Relaxed point defects in Li2Ga2SiTe2S4 (I-42d)

Each is one defect in a periodic cell, named by the atoms that it adds and removes. Nearby atoms may have rearranged, and its site needn't be the most stable one. Unless it was free, the lattice is the bulk crystal's, which may come from another functional.

One S vacancy (Ga16Li16S31Si8Te16, charge +2), loosely relaxed in r2SCAN:
87
Lattice="0 -12.0077 0 12.0077 0 0 -3.0019 3.0019 14.7176" pbc="T T T"
Si 0.024 -6.07 0.012
Si 5.976 -6.002 0.001
S 10.128 -1.461 0.714
S 7.411 -10.814 0.926
S 10.448 -7.187 0.915
S 7.524 -4.808 0.88
S 4.484 -7.192 0.955
S 1.506 -4.87 0.968
S 4.46 -1.248 0.973
Li -0.159 -9.064 1.545
Li 0.09 -2.867 1.507
Li 6.161 -8.821 1.656
Li 6.021 -3.058 1.748
Ga 8.911 -0.082 2.189
Ga 3 -6.038 2.312
Ga 9.018 -5.938 2.267
Ga 3.569 -0.235 2.769
Te 10.545 -10.605 3.554
Te 1.472 -7.673 3.591
Te 10.59 -4.393 3.599
Te 7.505 -7.428 3.722
Te 4.547 -4.52 3.713
Te 7.406 -1.517 3.704
Te 1.507 -1.396 3.667
Te 4.816 -10.359 3.798
Ga 9.06 -9.025 5.027
Ga 3.009 -3.016 5.129
Ga 9.014 -2.988 5.096
Ga 3.053 -8.992 5.153
Li 0.015 -6.032 5.42
Li 6.044 -5.947 5.74
Li 0.004 0.039 5.699
Li 6.168 0.003 5.832
S 10.575 -7.851 6.344
S 1.486 -4.233 6.347
S 4.495 -1.762 6.422
S 10.525 -1.801 6.388
S 1.6 -10.224 6.454
S 7.614 -10.122 6.511
S 4.52 -7.778 6.483
S 7.541 -4.108 6.52
Si 0.06 -9.026 7.339
Si 0.008 -3.024 7.315
Si 6.068 -8.932 7.414
Si 5.991 -2.922 7.417
S 1.243 -1.529 8.221
S -1.152 1.453 8.229
S 1.209 -7.511 8.307
S 7.208 -7.388 8.336
S -1.191 -4.516 8.265
S 4.795 -4.439 8.332
S 7.181 -1.392 8.374
S 4.903 1.578 8.416
Li 9.115 -8.859 8.778
Li 8.93 -3.081 8.988
Li 3.006 -9.002 9.065
Li 3.009 -2.97 9.185
Ga 0.048 -0.052 9.544
Ga 0.002 -5.996 9.585
Ga 5.978 -5.929 9.67
Ga 5.962 0.044 9.768
Te -1.408 -1.679 10.936
Te -1.554 -7.552 10.951
Te 4.476 -7.537 11.034
Te 1.469 -4.459 11.037
Te 1.496 1.517 10.977
Te 7.475 -4.403 11.1
Te 4.529 -1.549 11.149
Te 7.675 1.592 11.293
Ga 8.992 -6.009 12.392
Ga 9.23 -0.184 12.436
Ga 2.903 -6.04 12.454
Ga 2.945 -0.005 12.457
Li -0.071 -9.051 12.767
Li 0.007 -3.097 13.043
Li 5.99 -3.05 13.171
Li 5.581 -8.277 13.43
S 7.908 -1.561 13.72
S 4.111 1.578 13.694
S 1.661 -7.537 13.763
S -1.807 -4.645 13.849
S 4.122 -4.567 13.802
S 1.769 -1.493 13.791
S -1.88 1.49 13.876
Si 8.221 2.432 13.864
S 7.92 -7.483 13.971
Si 2.898 -9.009 14.691

One S vacancy (Ga16Li16S31Si8Te16, charge -2), loosely relaxed in r2SCAN:
87
Lattice="0 -12.0077 0 12.0077 0 0 -3.0019 3.0019 14.7176" pbc="T T T"
Si 0.025 -6.019 0.035
Si 6.029 -6.018 0.006
Si -0.083 -0.037 0.494
S 10.132 -1.332 0.741
S 7.457 -10.813 0.919
S 4.485 -1.102 0.925
S 4.553 -7.227 0.964
S 10.533 -7.2 0.984
S 1.507 -4.83 0.997
S 7.505 -4.802 0.956
Li -0.083 -9.277 1.382
Li 0.029 -2.849 1.628
Li 5.885 -2.98 1.694
Ga 2.736 -11.315 1.773
Li 5.943 -9.109 1.953
Ga 8.89 -0.103 2.214
Ga 3.009 -6.06 2.278
Ga 9.023 -5.986 2.275
Te 1.487 -1.315 3.505
Te 10.523 -10.58 3.572
Te 1.497 -7.692 3.567
Te 10.562 -4.428 3.625
Te 7.479 -7.499 3.687
Te 4.49 -4.491 3.681
Te 7.348 -1.506 3.734
Te 4.637 -10.646 3.826
Ga 9.038 -9.058 5.031
Ga 2.898 -2.859 4.956
Ga 3.119 -9.077 5.08
Ga 8.971 -2.986 5.068
Li 0.074 -6.051 5.404
Li 0.047 -0.053 5.468
Li 5.965 -5.986 5.58
Li 6.009 0.004 5.789
S 10.57 -7.839 6.304
S 1.459 -4.156 6.316
S 1.529 -10.218 6.412
S 7.491 -4.202 6.414
S 4.456 -1.833 6.44
S 10.459 -1.802 6.419
S 7.576 -10.177 6.467
S 4.512 -7.797 6.484
Si 0.026 -9.021 7.322
Si -0.033 -3.013 7.321
Si 6.055 -8.978 7.378
Si 5.975 -3.015 7.355
S 1.187 -7.508 8.301
S 7.252 -7.489 8.337
S -1.205 -4.504 8.318
S 4.821 -4.525 8.335
S 1.165 -1.513 8.276
S 7.181 -1.506 8.303
S -1.198 1.52 8.293
S 4.87 1.517 8.335
Li 3.017 -2.973 9.025
Li 3.054 -8.954 9.094
Li 9.03 -2.96 9.108
Li 9.009 -9.029 9.168
Ga -0.019 -6.027 9.634
Ga -0.007 0.002 9.595
Ga 6.04 -6.006 9.657
Ga 6.047 0.017 9.67
Te 1.535 -4.461 10.986
Te 7.574 -4.464 11.045
Te 4.496 -1.544 11.019
Te 1.499 1.536 11.016
Te -1.469 -7.582 11.102
Te 4.582 -7.569 11.09
Te -1.501 -1.499 11.068
Te 7.541 1.555 11.117
Ga 3.018 -6.014 12.431
Ga 9.014 -6.048 12.524
Ga 2.988 -0.009 12.451
Ga 9.071 0.06 12.584
Li 0.025 -3.02 12.945
Li 6.033 -3.008 12.924
Li 0.049 -9.235 13.173
Li 6.165 -9.029 13.267
S 1.793 -7.501 13.69
S 4.216 -4.483 13.726
S 4.178 1.528 13.671
S -1.768 -4.514 13.8
S 1.811 -1.512 13.789
S 7.843 -1.542 13.766
S 7.889 -7.402 13.96
S -1.877 1.485 14.037
Si 2.963 2.986 14.677

One S vacancy (Ga16Li16S31Si8Te16, charge +1, atomic moments summing to 0.6 μB), loosely relaxed in r2SCAN:
87
Lattice="0 -12.0077 0 12.0077 0 0 -3.0019 3.0019 14.7176" pbc="T T T"
S 10.222 -1.35 0.826
S 7.457 -10.816 0.91
S 4.503 -7.2 0.938
S 10.5 -7.17 0.915
S 7.524 -4.808 0.873
S 1.52 -4.831 0.97
S 4.499 -1.249 0.985
Li 0.128 -2.817 1.469
Li -0.186 -9.07 1.639
Li 6.163 -8.856 1.621
Li 6.066 -3.037 1.759
Ga 9.04 -5.937 2.233
Ga 8.93 -0.055 2.241
Ga 3 -6.044 2.267
Ga 3.576 -0.25 2.772
Te 10.543 -10.588 3.632
Te 1.479 -7.661 3.578
Te 10.586 -4.378 3.57
Te 7.529 -7.456 3.669
Te 4.519 -4.517 3.672
Te 7.398 -1.491 3.734
Te 1.495 -1.397 3.662
Te 4.81 -10.376 3.811
Ga 9.065 -8.993 5.069
Ga 2.963 -3.052 5.111
Ga 8.984 -3.023 5.077
Ga 3.039 -8.996 5.151
Li -0.015 -6.026 5.379
Li 6.009 -6.002 5.588
Li -0.035 0.025 5.722
Li 6.158 -0.047 5.965
S 1.445 -4.259 6.344
S 1.558 -10.21 6.441
S 10.573 -7.803 6.363
S 7.495 -4.221 6.408
S 4.456 -1.841 6.405
S 10.486 -1.838 6.401
S 7.603 -10.117 6.495
S 4.517 -7.768 6.455
Si -0.024 -3.05 7.331
Si 5.978 -3.025 7.346
Si 0.035 -9.003 7.354
Si 6.039 -8.951 7.401
S 1.205 -1.549 8.238
S 7.181 -1.485 8.22
S -1.177 1.473 8.238
S -1.216 -4.534 8.295
S 4.786 -4.505 8.321
S 4.878 1.521 8.326
S 1.203 -7.527 8.354
S 7.207 -7.454 8.365
Li 8.953 -9.073 9.038
Li 8.945 -3.04 9.016
Li 3.03 -9.033 9.108
Li 3.033 -2.967 9.163
Ga 0.016 -0.042 9.547
Ga -0.021 -6.015 9.625
Ga 5.987 -5.97 9.668
Ga 6.1 0.036 9.677
Te -1.516 -1.577 10.937
Te -1.575 -7.561 10.999
Te 1.474 -4.456 11.03
Te 1.502 1.5 10.978
Te 4.492 -7.547 11.074
Te 7.482 -4.422 11.086
Te 4.558 -1.539 11.052
Te 7.46 1.645 11.338
Ga 3.007 -0.021 12.419
Ga 9.123 -0.034 12.443
Ga 2.914 -6.029 12.456
Ga 9.005 -5.981 12.463
Li -0.061 -9.076 12.79
Li -0.015 -2.971 12.918
Li 5.987 -2.983 13.062
Li 5.725 -8.418 13.419
S 1.801 -1.498 13.748
S 7.885 -1.509 13.742
S 4.144 1.55 13.711
S 1.692 -7.547 13.771
S 4.151 -4.559 13.786
S -1.76 -4.512 13.769
S -1.83 1.495 13.938
Si 8.313 2.568 13.944
S 8.049 -7.321 14.165
Si -2.965 -3.011 14.708
Si 2.987 -3.005 14.696
Si 2.941 2.992 14.692

One S vacancy (Ga16Li16S31Si8Te16, charge -1, atomic moments summing to 0.6 μB), loosely relaxed in r2SCAN:
87
Lattice="0 -12.0077 0 12.0077 0 0 -3.0019 3.0019 14.7176" pbc="T T T"
Si 0.028 -5.98 0.016
Si 6.017 -6.008 0
Si 0.094 -0.017 0.378
S 10.308 -1.245 0.81
S 7.47 -10.816 0.93
S 10.499 -7.157 0.926
S 7.495 -4.791 0.948
S 4.427 -1.122 0.896
S 4.532 -7.208 0.955
S 1.508 -4.796 0.987
Li -0.161 -9.122 1.48
Li 5.902 -2.973 1.645
Li -0.02 -2.934 1.648
Li 5.941 -9.07 1.865
Ga 2.613 0.318 1.912
Ga 8.936 -0.067 2.24
Ga 3.001 -6.033 2.271
Ga 8.996 -5.98 2.264
Te 10.545 -10.56 3.61
Te 1.458 -7.63 3.571
Te 10.538 -4.453 3.64
Te 1.422 -1.452 3.605
Te 4.48 -10.61 3.669
Te 7.468 -7.513 3.663
Te 4.521 -4.492 3.671
Te 7.378 -1.518 3.693
Ga 2.936 -2.952 5.027
Ga 3.044 -9.052 5.061
Ga 9.032 -9.025 5.052
Ga 8.968 -2.995 5.082
Li 0.031 -6.037 5.44
Li 5.982 -6.006 5.58
Li 0.017 -0.051 5.563
Li 5.939 0.005 5.638
S 1.503 -10.214 6.397
S 7.519 -10.206 6.378
S 4.502 -7.822 6.423
S 10.539 -7.82 6.352
S 1.467 -4.201 6.368
S 7.488 -4.207 6.412
S 4.458 -1.839 6.441
S 10.457 -1.82 6.431
Si 0.014 -9.012 7.336
Si 6.034 -9.005 7.342
Si -0.031 -3.026 7.34
Si 5.987 -3.017 7.367
S 1.194 -7.514 8.306
S 7.232 -7.513 8.299
S -1.208 -4.513 8.332
S 4.829 -4.529 8.343
S 1.17 -1.509 8.265
S 7.19 -1.507 8.306
S -1.202 1.52 8.301
S 4.851 1.502 8.312
Li 3.028 -2.964 9.033
Li 3.074 -8.943 9.116
Li 9.021 -2.975 9.114
Li 9.022 -8.994 9.203
Ga -0.002 -6.024 9.637
Ga 0.003 0.005 9.593
Ga 6.043 -6.03 9.653
Ga 6.046 0.02 9.657
Te 1.548 -4.45 10.984
Te 4.528 -1.554 11.034
Te 1.542 1.537 10.99
Te -1.442 -7.584 11.112
Te 4.595 -7.579 11.121
Te 7.573 -4.487 11.059
Te -1.502 -1.495 11.053
Te 7.513 1.59 11.115
Ga 3.02 -6.006 12.434
Ga 9.071 -6.017 12.524
Ga 3.014 -0.009 12.452
Ga 9.054 0.072 12.528
Li 0.038 -2.999 12.913
Li 6.049 -3.016 12.959
Li 0.123 -9.224 13.073
Li 6.168 -9.008 13.352
S 1.792 -7.482 13.726
S 4.209 -4.485 13.743
S -1.749 -4.472 13.801
S 1.811 -1.499 13.778
S 7.846 -1.491 13.765
S 4.175 1.512 13.753
S -1.793 1.487 13.945
S 8 -7.391 14.027
Si 2.95 -9.007 14.701

One Te vacancy (Ga16Li16S32Si8Te15, charge +2), loosely relaxed in r2SCAN:
87
Lattice="0 -12.0077 0 12.0077 0 0 -3.0019 3.0019 14.7176" pbc="T T T"
Si 6.012 -11.929 0.054
Si 5.962 -6.032 0.052
S 1.511 -10.763 0.776
S 7.629 -10.777 0.84
S 10.507 -7.192 0.913
S 7.527 -4.861 0.933
S 10.514 -1.142 0.874
S 4.514 -7.26 1.034
S 1.537 -4.861 0.989
Li 6.473 -8.741 1.418
Li -0.143 -3.106 1.555
Li 6.056 -3.014 1.645
S 4.774 -0.844 1.564
Li -0.104 -9.042 1.655
Ga 2.638 -0.384 1.795
Ga 3.057 -6.006 2.331
Ga 9.04 -6.012 2.286
Ga 9.037 0.02 2.254
Te 10.585 -10.48 3.66
Te 1.393 -7.495 3.679
Te 7.5 -7.501 3.718
Te 4.628 -4.494 3.684
Te 10.576 -4.479 3.667
Te 1.406 -1.525 3.656
Te 7.484 -1.47 3.679
Ga 3.066 -2.988 5.033
Ga 9.039 -9.013 5.113
Ga 9.036 -2.973 5.079
Ga 2.621 -8.596 5.58
Li -0.102 0.04 5.598
Li -0.147 -5.897 5.734
S 4.768 -8.169 5.801
Li 6.049 -5.982 5.785
Li 6.464 -0.25 6.023
S 1.538 -4.16 6.322
S 4.505 -1.751 6.356
S 10.529 -1.795 6.42
S 1.503 -10.276 6.526
S 7.637 -10.211 6.55
S 10.531 -7.857 6.468
S 7.54 -4.123 6.468
Si 6.002 -9.073 7.331
Si 0.059 -2.988 7.321
Si 5.953 -2.972 7.349
Si -0.027 -9.076 7.448
S 7.066 -7.433 8.192
S -1.118 -4.546 8.201
S 1.266 -7.568 8.288
S 4.751 -4.496 8.254
S 1.234 -1.506 8.311
S 7.116 -1.435 8.302
S 4.76 1.536 8.327
S -1.209 1.45 8.38
Li 8.887 -9.027 8.909
Li 8.952 -3.078 8.876
Li 3.023 -2.978 9.193
Li 2.972 -9.078 9.338
Ga 0.049 -5.999 9.584
Ga 5.933 -5.973 9.632
Ga -0.004 -0.082 9.66
Ga 5.967 0.053 9.706
Te -1.579 -7.525 10.88
Te 1.508 -4.464 11.049
Te 7.462 -4.389 10.983
Te -1.574 -1.624 10.981
Te 4.512 -7.568 11.089
Te 4.503 -1.538 11.122
Te 1.448 1.486 11.105
Te 7.516 1.596 11.073
Ga 8.999 -5.94 12.34
Ga 9.028 -0.016 12.418
Ga 2.965 -6.044 12.461
Ga 2.95 -0.037 12.529
Li -0.095 -8.894 12.762
Li -0.034 -2.986 12.917
Li 5.948 -9.049 13.121
Li 6.013 -2.998 13.126
S 7.797 -7.451 13.663
S -1.799 -4.518 13.733
S -1.771 1.537 13.738
S 1.746 -7.545 13.78
S 4.142 -4.555 13.822
S 7.864 -1.453 13.835
S 1.752 -1.521 13.854
S 4.091 1.447 13.919
Si 8.967 -8.955 14.587
Si -2.963 -3.016 14.712

One Te vacancy (Ga16Li16S32Si8Te15, charge -2), loosely relaxed in r2SCAN:
87
Lattice="0 -12.0077 0 12.0077 0 0 -3.0019 3.0019 14.7176" pbc="T T T"
Si 11.914 -0.004 0.006
Si 11.939 -6.023 0.064
S 1.411 -10.807 0.818
S 4.552 -1.127 0.845
S 4.473 -7.144 0.863
S 7.528 -10.838 0.972
S 10.464 -7.238 1.008
S 1.419 -4.842 1.042
S 7.48 -4.782 0.968
S 10.478 -1.239 1.015
Li 5.829 -9.126 1.453
Li 5.891 -2.981 1.748
Li 0.103 -8.989 1.794
Li 0.229 -2.769 1.936
Ga 3.537 -11.24 2.305
Ga 2.925 -6.1 2.323
Ga 8.961 -6.011 2.288
Ga 9 -0.021 2.311
Te 7.375 -7.575 3.607
Te 10.566 -10.514 3.69
Te 1.748 -7.846 3.723
Te 4.45 -4.485 3.671
Te 10.541 -4.512 3.689
Te 7.361 -1.452 3.721
Te 1.764 -1.111 3.659
Ga 3.53 -9.752 5.013
Ga 2.931 -2.877 5.041
Ga 9.002 -8.991 5.051
Ga 8.95 -3.009 5.063
Li 0.227 -6.219 5.515
Li 5.902 -6.036 5.531
Li 0.115 -0.017 5.628
Li 5.831 0.111 5.845
S 7.523 -10.2 6.354
S 10.46 -7.777 6.367
S 7.466 -4.253 6.354
S 1.431 -4.125 6.353
S 10.448 -1.786 6.359
S 4.577 -7.87 6.464
S 4.481 -1.846 6.488
S 1.417 -10.175 6.564
Si -0.081 -2.971 7.335
Si -0.108 -8.999 7.388
Si 6.096 -8.976 7.375
Si 6.009 -3.062 7.352
S 1.072 -7.43 8.288
S 4.826 -4.553 8.308
S -1.26 -4.453 8.336
S 7.232 -1.578 8.3
S 1.095 -1.454 8.287
S 4.91 1.457 8.275
S 7.318 -7.559 8.41
S -1.34 1.579 8.422
Li 2.893 -9.098 8.516
Li 2.982 -2.961 8.921
Li 9.017 -2.986 9.261
Li 9.048 -8.942 9.433
Ga 6.028 -6.057 9.604
Ga 6.032 -0.067 9.594
Ga -0.064 0.071 9.647
Ga -0.049 -5.951 9.653
Te 4.376 -7.559 10.87
Te 1.502 -4.378 11.008
Te 4.448 -1.56 10.96
Te 1.492 1.623 11.001
Te 7.498 -4.512 11.06
Te -1.472 -1.55 11.115
Te 7.501 1.451 11.051
Te -1.403 -7.515 11.214
Ga 3.023 -5.957 12.38
Ga 3.001 0.06 12.377
Ga 8.959 -6.055 12.536
Ga 8.975 -0.062 12.522
Li 5.93 -8.964 12.677
Li 5.977 -2.998 12.853
Li 0.034 -3.055 13.087
Li 0.019 -9.03 13.512
S 4.294 1.527 13.635
S 7.669 -7.592 13.683
S 4.208 -4.458 13.733
S 1.83 -1.437 13.736
S 1.92 -7.445 13.77
S -1.871 -4.509 13.822
S 7.741 -1.561 13.781
S -1.899 1.444 13.824
Si 3.003 -2.954 14.686
Si 3.089 2.965 14.66

One Te vacancy (Ga16Li16S32Si8Te15, charge +1, atomic moments summing to 0.6 μB), loosely relaxed in r2SCAN:
87
Lattice="0 -12.0077 0 12.0077 0 0 -3.0019 3.0019 14.7176" pbc="T T T"
Si 6.015 -11.928 0.036
Si 5.981 -6.024 0.031
S 1.462 -10.74 0.805
S 7.579 -10.772 0.902
S 10.491 -7.17 0.867
S 7.532 -4.863 0.94
S 1.541 -4.815 0.93
S 10.48 -1.137 0.894
S 4.503 -7.227 0.974
Li 6.396 -8.745 1.41
S 4.733 -0.933 1.456
Li -0.132 -3.072 1.575
Li -0.15 -9.01 1.691
Li 6.019 -3.081 1.731
Ga 2.608 -0.391 1.777
Ga 2.98 -6.043 2.29
Ga 9.051 -6.025 2.273
Ga 9.019 0.026 2.3
Te 1.513 -7.739 3.516
Te 10.56 -4.463 3.638
Te 10.633 -10.523 3.685
Te 7.555 -7.565 3.674
Te 4.576 -4.589 3.705
Te 1.416 -1.534 3.68
Te 7.447 -1.465 3.706
Ga 9.118 -9.018 5.136
Ga 3.035 -3.054 5.052
Ga 9.012 -2.984 5.083
Li 0.046 -6.083 5.383
S 4.945 -8.447 5.603
Li 0.054 0.082 5.71
Li 6.085 -6.179 5.765
Ga 2.666 -8.053 5.895
Li 6.401 -0.183 6.072
S 1.469 -4.208 6.322
S 4.48 -1.79 6.35
S 7.498 -4.161 6.422
S 10.523 -1.788 6.384
S 1.544 -10.07 6.518
S 10.557 -7.793 6.478
S 7.766 -10.239 6.603
Si 6.075 -9.096 7.262
Si 0.009 -3.004 7.32
Si 5.939 -3.006 7.329
Si -0.012 -9.027 7.488
S 7.077 -7.432 8.189
S -1.182 -4.482 8.293
S 4.728 -4.504 8.26
S 1.208 -1.496 8.267
S 7.108 -1.465 8.285
S 4.834 1.514 8.3
S -1.215 1.473 8.385
S 1.171 -7.547 8.519
Li 8.897 -9.007 8.91
Li 8.943 -3.022 8.98
Li 2.962 -9.143 9.21
Li 2.999 -2.966 9.169
Ga 5.926 -5.984 9.614
Ga -0.003 -0.055 9.638
Ga -0.036 -5.949 9.671
Ga 5.98 0.038 9.701
Te -1.636 -7.507 10.949
Te 4.474 -7.578 11.045
Te 7.42 -4.395 10.999
Te -1.538 -1.603 11.011
Te 1.491 -4.422 11.088
Te 4.509 -1.54 11.12
Te 1.472 1.494 11.09
Te 7.538 1.58 11.064
Ga 2.968 -6.026 12.437
Ga 8.941 -5.936 12.385
Ga 9.052 -0.002 12.433
Ga 2.973 -0.013 12.522
Li -0.079 -8.899 12.747
Li 5.946 -9.045 13.036
Li -0.021 -2.97 13.002
Li 6.016 -3.007 13.13
S 7.737 -7.445 13.709
S -1.821 -4.502 13.721
S 1.754 -7.537 13.764
S 4.159 -4.557 13.812
S 7.852 -1.436 13.812
S -1.78 1.566 13.774
S 1.783 -1.487 13.856
S 4.124 1.474 13.896
Si 8.932 -8.94 14.617
Si -2.967 -2.988 14.698

One Te vacancy (Ga16Li16S32Si8Te15, charge -1, atomic moments summing to 0.7 μB), relaxed in r2SCAN:
87
Lattice="0 -12.0077 0 12.0077 0 0 -3.0019 3.0019 14.7176" pbc="T T T"
Si 11.953 -5.989 0
Si 11.959 0.002 0.03
Si 6.058 -11.967 0.064
S 1.457 -10.806 0.909
S 10.448 -7.187 0.924
S 4.471 -7.127 0.89
S 1.447 -4.797 0.949
S 7.61 -10.815 0.973
S 7.467 -4.755 0.973
S 10.497 -1.229 0.998
S 4.542 -0.979 1.104
Li 6.273 -8.817 1.176
Li 0.034 -8.965 1.681
Li 5.923 -2.92 1.745
Li 0.118 -2.886 1.878
Ga 2.931 -6.017 2.276
Ga 8.977 -5.988 2.263
Ga 9.048 -0.015 2.336
Ga 3.191 -11.448 2.618
Te 7.417 -7.57 3.586
Te 10.624 -10.509 3.688
Te 1.551 -7.656 3.652
Te 4.48 -4.482 3.667
Te 10.554 -4.522 3.696
Te 7.412 -1.457 3.737
Te 1.549 -1.319 3.726
Ga 3.191 -9.555 4.74
Ga 9.041 -8.99 5.023
Ga 2.93 -2.968 5.084
Ga 8.966 -3.033 5.086
Li 5.929 -6.085 5.519
Li 0.136 -6.132 5.582
Li 0.041 -0.04 5.741
Li 6.279 -0.212 6.128
S 4.562 -8.017 6.208
S 7.598 -10.216 6.357
S 10.472 -7.783 6.385
S 7.453 -4.269 6.364
S 1.459 -4.187 6.432
S 10.433 -1.834 6.433
S 1.461 -10.184 6.468
S 4.466 -1.871 6.466
Si 6.057 -9.051 7.265
Si -0.057 -9.001 7.351
Si 5.971 -3.1 7.355
Si -0.06 -3.009 7.378
S 4.891 1.41 8.21
S 7.212 -7.558 8.285
S 1.13 -7.464 8.277
S 4.783 -4.582 8.312
S 7.187 -1.573 8.278
S 1.123 -1.472 8.29
S -1.238 -4.499 8.359
S -1.267 1.546 8.361
Li 2.902 -9.168 8.583
Li 2.981 -2.979 8.968
Li 9.028 -8.939 9.236
Li 9.027 -2.978 9.19
Ga 5.997 -6.089 9.598
Ga 6.014 -0.041 9.622
Ga -0.023 0.059 9.648
Ga -0.02 -6.002 9.657
Te 4.408 -7.594 10.937
Te 7.488 -4.521 11.013
Te 1.505 -4.413 11.02
Te 4.456 -1.543 11.008
Te 7.496 1.523 11.028
Te 1.501 1.635 11.011
Te -1.486 -1.528 11.082
Te -1.428 -7.559 11.161
Ga 3.023 -5.974 12.394
Ga 2.985 0.077 12.416
Ga 8.977 -6.041 12.483
Ga 8.99 -0.001 12.481
Li 5.935 -8.986 12.863
Li 6.01 -3.019 12.89
Li 0.012 -3.025 13.053
Li -0.018 -8.904 13.525
S 7.736 -7.552 13.732
S 7.759 -1.51 13.737
S 1.908 -7.394 13.85
S -1.862 -4.501 13.786
S 4.185 -4.448 13.771
S 1.787 -1.415 13.75
S -1.856 1.48 13.81
S 4.197 1.529 13.77
Si 2.974 -2.913 14.699

One Ga vacancy (Ga15Li16S32Si8Te16, charge -3), loosely relaxed in r2SCAN:
87
Lattice="0 -12.0077 0 12.0077 0 0 -3.0019 3.0019 14.7176" pbc="T T T"
Si 6.001 -11.985 0.027
S 4.558 -7.234 0.91
S 1.507 -4.826 0.934
S 7.527 -4.85 0.892
S 1.459 -10.792 0.975
S 7.483 -10.779 1
S 10.556 -7.255 0.976
S 4.474 -1.158 0.957
S 10.462 -1.14 0.954
Li 6.081 -2.947 1.519
Li 0.101 -2.887 1.589
Li 5.942 -9.054 1.808
Li -0.07 -9.094 1.889
Ga 3.058 -6.011 2.182
Ga 9.022 -6.025 2.207
Ga 2.947 -0.01 2.294
Ga 8.995 0.044 2.325
Te 10.507 -4.407 3.53
Te 1.547 -7.545 3.585
Te 7.495 -7.536 3.624
Te 4.553 -4.433 3.559
Te 4.544 -10.557 3.737
Te 1.388 -1.453 3.724
Te 7.417 -1.498 3.681
Te 10.579 -10.601 3.816
Ga 2.93 -3.038 5.047
Ga 3.02 -9.005 5.13
Ga 9.072 -8.968 5.108
Ga 8.98 -3.007 5.087
Li -0.013 -5.98 5.232
Li 5.987 -5.987 5.392
Li 6.019 -0.031 5.77
S 10.56 -7.639 6.246
S 1.457 -4.356 6.234
S 1.472 -10.089 6.423
S 7.538 -10.148 6.415
S 4.561 -7.768 6.367
S 7.453 -4.244 6.352
S 4.453 -1.882 6.402
S 10.517 -1.926 6.404
Li -0.031 0.001 7.145
Si 0.045 -3.149 7.34
Si 5.981 -3.047 7.349
Si 6.026 -8.971 7.365
Si -0.05 -8.851 7.359
S 7.178 -1.507 8.238
S 1.239 -7.399 8.271
S -1.234 -4.611 8.259
S 4.817 1.509 8.255
S -1.126 -10.253 8.401
S 7.214 -7.515 8.364
S 4.809 -4.515 8.354
S 1.103 -1.74 8.392
Li 2.781 -9.206 9.137
Li 3.011 -2.969 9.104
Li 9.234 -2.791 9.119
Li 8.994 -9.041 9.191
Ga -0.005 -6.007 9.608
Ga 6.002 0.002 9.606
Ga 6.013 -6.014 9.694
Te -1.375 -1.368 10.949
Te 4.445 -7.597 11.003
Te 7.587 -4.422 10.979
Te 4.485 -1.495 11.036
Te 1.377 1.439 10.996
Te -1.458 -7.568 11.088
Te 1.481 -4.452 11.05
Te 7.481 1.509 11.073
Ga 2.967 -6.027 12.426
Ga 9.052 -5.984 12.434
Ga 9.053 -0.142 12.387
Ga 2.929 0.14 12.388
Li 6.027 -2.978 12.843
Li -0.108 -2.853 12.796
Li 0.104 -9.163 12.92
Li 5.979 -9.033 12.953
S 7.805 -7.483 13.733
S 4.225 -4.508 13.685
S 1.835 -1.511 13.74
S 1.8 -7.482 13.814
S -1.774 -4.494 13.763
S 7.783 -1.523 13.834
S -1.87 1.488 13.803
S 4.2 1.481 13.893
Si 3.019 -3.019 14.642
Si 8.982 -8.987 14.707
Si -2.998 -3.027 14.709

One Ga vacancy (Ga15Li16S32Si8Te16, charge -2, atomic moments summing to 0.6 μB), relaxed in r2SCAN:
87
Lattice="0 -12.0077 0 12.0077 0 0 -3.0019 3.0019 14.7176" pbc="T T T"
Si 11.97 -11.96 0.026
S 7.467 -10.802 0.949
S 10.558 -7.22 0.926
S 1.523 -4.821 0.924
S 7.543 -4.845 0.889
S 4.459 -1.167 0.948
S 10.449 -1.141 0.947
S 1.453 -10.774 1.002
S 4.563 -7.248 0.95
Li 6.04 -2.98 1.574
Li 0.12 -2.872 1.628
Li 5.982 -9.053 1.831
Li -0.094 -9.065 1.875
Ga 3.051 -6.013 2.211
Ga 9.045 -6.01 2.212
Ga 2.949 -0.007 2.307
Ga 8.974 0.043 2.311
Te 10.538 -4.396 3.537
Te 1.525 -7.55 3.598
Te 7.509 -7.522 3.632
Te 4.551 -4.437 3.588
Te 4.548 -10.546 3.725
Te 7.412 -1.513 3.668
Te 1.4 -1.449 3.75
Te 10.559 -10.591 3.792
Ga 3.02 -9.005 5.123
Ga 9.069 -8.969 5.111
Ga 2.937 -3.037 5.064
Ga 8.985 -3.006 5.075
Li -0.013 -5.979 5.266
Li 5.994 -5.989 5.435
Li 6.016 -0.03 5.719
S 10.551 -7.638 6.263
S 1.468 -4.36 6.258
S 7.525 -10.156 6.407
S 1.485 -10.088 6.438
S 4.549 -7.772 6.374
S 7.467 -4.232 6.359
S 4.464 -1.869 6.409
S 10.503 -1.929 6.425
Li -0.022 0 7.033
Si 0.062 -3.134 7.338
Si 5.988 -3.041 7.346
Si 6.018 -8.977 7.356
Si -0.068 -8.872 7.353
S 7.214 -7.507 8.336
S 1.216 -7.44 8.312
S -1.214 -4.577 8.298
S 4.805 -4.522 8.327
S 7.176 -1.509 8.275
S 4.819 1.515 8.288
S 1.111 -1.696 8.363
S -1.141 1.705 8.364
Li 9.295 -2.715 9.041
Li 2.714 -9.285 9.084
Li 9.01 -9.033 9.138
Li 3.003 -2.964 9.057
Ga -0.002 -6.006 9.63
Ga 6.007 -6.017 9.648
Ga 6 0.005 9.628
Te 4.461 -7.595 11.002
Te 1.511 -4.446 11.036
Te 7.567 -4.436 10.976
Te 4.459 -1.51 11.037
Te -1.147 -1.209 11.008
Te 1.132 1.246 11.034
Te -1.483 -7.567 11.075
Te 7.526 1.519 11.066
Ga 2.985 -6.027 12.424
Ga 9.03 -5.985 12.435
Ga 2.875 0.04 12.423
Ga 9.116 -0.04 12.429
Li 6.014 -2.989 12.87
Li -0.027 -2.912 12.854
Li 0.027 -9.114 12.956
Li 5.994 -9.029 12.965
S -1.758 -4.482 13.721
S 4.229 -4.53 13.712
S 7.841 -1.52 13.729
S 1.775 -7.508 13.751
S 7.796 -7.467 13.756
S 1.821 -1.545 13.797
S 4.141 1.489 13.78
S -1.851 1.52 13.854
Si 2.965 -8.995 14.71
Si -2.969 -3.011 14.676
Si 3.036 -3.049 14.685
